Relaxed surfaces of TlAsO3 (R-3)

Miller indices refer to the conventional cell with roughly a = 4.9 Å, c = 22.9 Å. A slab's termination, or an adsorbate's site, needn't be the most stable one. Unless it was free, the lattice is the bulk crystal's, which may come from another functional.

A (0001) slab (4 As, 12 O and 4 Tl atoms), relaxed in r2SCAN+rVV10:
20
Lattice="4.8844 0 0 -2.4422 4.23 0 0 0 27.3207" pbc="T T F"
Tl 0 0 7.215
O 1.866 0 8.862
O -0.933 1.616 8.862
O 1.509 2.614 8.862
As 2.442 1.41 9.894
As 0 2.82 9.894
O 3.016 0 10.927
O 0.935 1.618 10.927
O -1.508 2.612 10.927
Tl 0 0 12.566
Tl 0 2.82 14.755
O 1.508 0.208 16.394
O 3.95 1.202 16.394
O 1.869 2.82 16.394
As 0 0 17.426
As 2.442 1.41 17.427
O 3.375 0.206 18.458
O 0.933 1.204 18.458
O 3.018 2.82 18.458
Tl 0 2.82 20.105

A (0001) slab (6 As, 18 O and 6 Tl atoms), relaxed in r2SCAN+rVV10 with the first 10 atoms held:
30
Lattice="4.8844 0 0 -2.4422 4.23 0 0 0 34.8869" pbc="T T F"
Tl 0 2.82 14.766
O 1.509 0.208 16.408
O 3.95 1.203 16.408
O 1.868 2.82 16.408
As 0 0 17.443
As 2.442 1.41 17.444
O 3.377 0.207 18.479
O 0.934 1.202 18.479
O 3.017 2.82 18.479
Tl 0 2.82 20.121
Tl 0 0 7.215
O 1.866 0 8.862
O -0.933 1.616 8.862
O 1.509 2.614 8.862
As 2.442 1.41 9.894
As 0 2.82 9.894
O 3.016 0 10.927
O 0.935 1.618 10.927
O -1.508 2.612 10.927
Tl 0 0 12.566
Tl 2.442 1.41 22.321
O -0.574 1.41 23.96
O 1.508 3.028 23.96
O -0.935 4.022 23.96
As 0 0 24.993
As 0 2.82 24.993
O 0.576 1.41 26.025
O -1.509 3.026 26.025
O 0.933 4.024 26.025
Tl 2.442 1.41 27.671
